Relaxed crystal structures

SrCrU2N5 (Immm), relaxed in r2SCAN:
{"group": "Immm", "cell": {"a": 3.817, "b": 5.757, "c": 10.999}, "sites": [["Sr", "2a", 0, 0, 0], ["Cr", "2c", 0.5, 0.5, 0], ["U", "4j", 0.5, 0, 0.296], ["N", "2d", 0.5, 0, 0.5], ["N", "8l", 0, 0.2347, 0.3516]]}

CrWN2 (Amm2), relaxed in r2SCAN:
{"group": "Amm2", "cell": {"a": 5.594, "b": 2.855, "c": 5.096}, "sites": [["Cr", "2a", 0, 0, 0], ["W", "2b", 0.5, 0, 0.1444], ["N", "4c", 0.2707, 0, 0.4738]]}

Li10Cr2N7 (R-3), relaxed in r2SCAN:
{"group": "R-3", "cell": {"a": 5.453, "c": 23.44}, "sites": [["N", "3a", 0, 0, 0], ["Cr", "6c", 0, 0, 0.0747], ["N", "18f", 0.298, -0.0044, 0.1031], ["Li", "18f", 0.3738, 0.3587, 0.1368], ["Li", "6c", 0, 0, 0.268], ["Li", "6c", 0, 0, 0.4031]]}

CsCrWN4 (R-3m), relaxed in r2SCAN:
{"group": "R-3m", "cell": {"a": 5.929, "c": 28.542}, "sites": [["N", "3a", 0, 0, 0], ["N", "3b", 0, 0, 0.5], ["Cr", "6c", 0, 0, 0.0607], ["W", "6c", 0, 0, 0.435], ["Cs", "6c", 0, 0, 0.3013], ["N", "18h", 0.1652, -0.1652, 0.0783]]}

Cr4Si2N7 (P-3m1), relaxed in r2SCAN:
{"group": "P-3m1", "cell": {"a": 2.936, "c": 16.647}, "sites": [["N", "1a", 0, 0, 0], ["Cr", "2d", "1/3", "2/3", 0.0709], ["N", "2d", "2/3", "1/3", 0.1378], ["Cr", "2c", 0, 0, 0.2126], ["N", "2d", "1/3", "2/3", 0.2739], ["Si", "2d", "1/3", "2/3", 0.3785], ["N", "2d", "2/3", "1/3", 0.4075]]}

Cr2Nb2Si2N7 (P-3m1), relaxed in r2SCAN:
{"group": "P-3m1", "cell": {"a": 2.962, "c": 17.429}, "sites": [["N", "1a", 0, 0, 0], ["Cr", "2d", "1/3", "2/3", 0.0665], ["N", "2d", "2/3", "1/3", 0.1337], ["Nb", "2c", 0, 0, 0.2135], ["N", "2d", "2/3", "1/3", 0.2855], ["Si", "2d", "2/3", "1/3", 0.3852], ["N", "2d", "1/3", "2/3", 0.4123]]}

Cr2Mo2Si2N7 (P-3m1), relaxed in r2SCAN:
{"group": "P-3m1", "cell": {"a": 2.902, "c": 17.702}, "sites": [["N", "1a", 0, 0, 0], ["Cr", "2d", "1/3", "2/3", 0.0672], ["N", "2d", "2/3", "1/3", 0.1415], ["Mo", "2c", 0, 0, 0.2161], ["N", "2d", "2/3", "1/3", 0.2862], ["Si", "2d", "2/3", "1/3", 0.3843], ["N", "2d", "1/3", "2/3", 0.4119]]}

MoSi2N4 (P63/mmc), no spin, relaxed in r2SCAN:
{"group": "P6_3/mmc", "cell": {"a": 2.895, "c": 20.136}, "sites": [["Mo", "2b", 0, 0, 0.25], ["N", "4f", "1/3", "2/3", 0.1882], ["Si", "4f", "1/3", "2/3", 0.102], ["N", "4f", "2/3", "1/3", 0.0776]]}

Cr2Mo2N5 (I4/mmm), relaxed in r2SCAN:
{"group": "I4/mmm", "cell": {"a": 2.926, "c": 21.107}, "sites": [["N", "2a", 0, 0, 0], ["Mo", "4e", 0, 0, 0.0858], ["N", "4e", 0, 0, 0.2007], ["Cr", "4e", 0, 0, 0.2979], ["N", "4e", 0, 0, 0.3974]]}

Cr2V2N5 (I4/mmm), relaxed in r2SCAN:
{"group": "I4/mmm", "cell": {"a": 2.843, "c": 20.714}, "sites": [["N", "2a", 0, 0, 0], ["V", "4e", 0, 0, 0.0832], ["N", "4e", 0, 0, 0.2003], ["Cr", "4e", 0, 0, 0.301], ["N", "4e", 0, 0, 0.4001]]}

Cr2W2N5 (I4/mmm), relaxed in r2SCAN:
{"group": "I4/mmm", "cell": {"a": 2.93, "c": 21.127}, "sites": [["N", "2a", 0, 0, 0], ["W", "4e", 0, 0, 0.0864], ["N", "4e", 0, 0, 0.2001], ["Cr", "4e", 0, 0, 0.2975], ["N", "4e", 0, 0, 0.3968]]}

Cr7Mo2N10 (P2/m), relaxed in r2SCAN:
{"group": "P2/m", "cell": {"a": 2.892, "b": 2.971, "c": 20.907, "beta": 91.59}, "sites": [["Cr", "1a", 0, 0, 0], ["Cr", "2m", 0.0294, 0, 0.8012], ["Cr", "2n", 0.4445, 0.5, 0.2969], ["Cr", "2n", 0.485, 0.5, 0.0992], ["Mo", "2m", 0.0159, 0, 0.5867], ["N", "1c", 0, 0, 0.5], ["N", "1e", 0.5, 0.5, 0], ["N", "2m", 0.0154, 0, 0.9009], ["N", "2m", 0.0498, 0, 0.7023], ["N", "2n", 0.4704, 0.5, 0.1985], ["N", "2n", 0.4803, 0.5, 0.3968]]}

CrMoN3 (P4/nmm), relaxed in r2SCAN:
{"group": "P4/nmm", "origin": 2, "cell": {"a": 2.916, "c": 13.332}, "sites": [["N", "2c", 0.25, 0.25, 0.7636], ["Cr", "2c", 0.25, 0.25, 0.9214], ["N", "2c", 0.25, 0.25, 0.0735], ["Mo", "2c", 0.25, 0.25, 0.278], ["N", "2c", 0.25, 0.25, 0.4007]]}

Cr2Mo2N5 (I4/mmm), relaxed in r2SCANh:
{"group": "I4/mmm", "cell": {"a": 2.924, "c": 21.072}, "sites": [["N", "2a", 0, 0, 0], ["Mo", "4e", 0, 0, 0.0857], ["N", "4e", 0, 0, 0.2004], ["Cr", "4e", 0, 0, 0.2982], ["N", "4e", 0, 0, 0.3976]]}
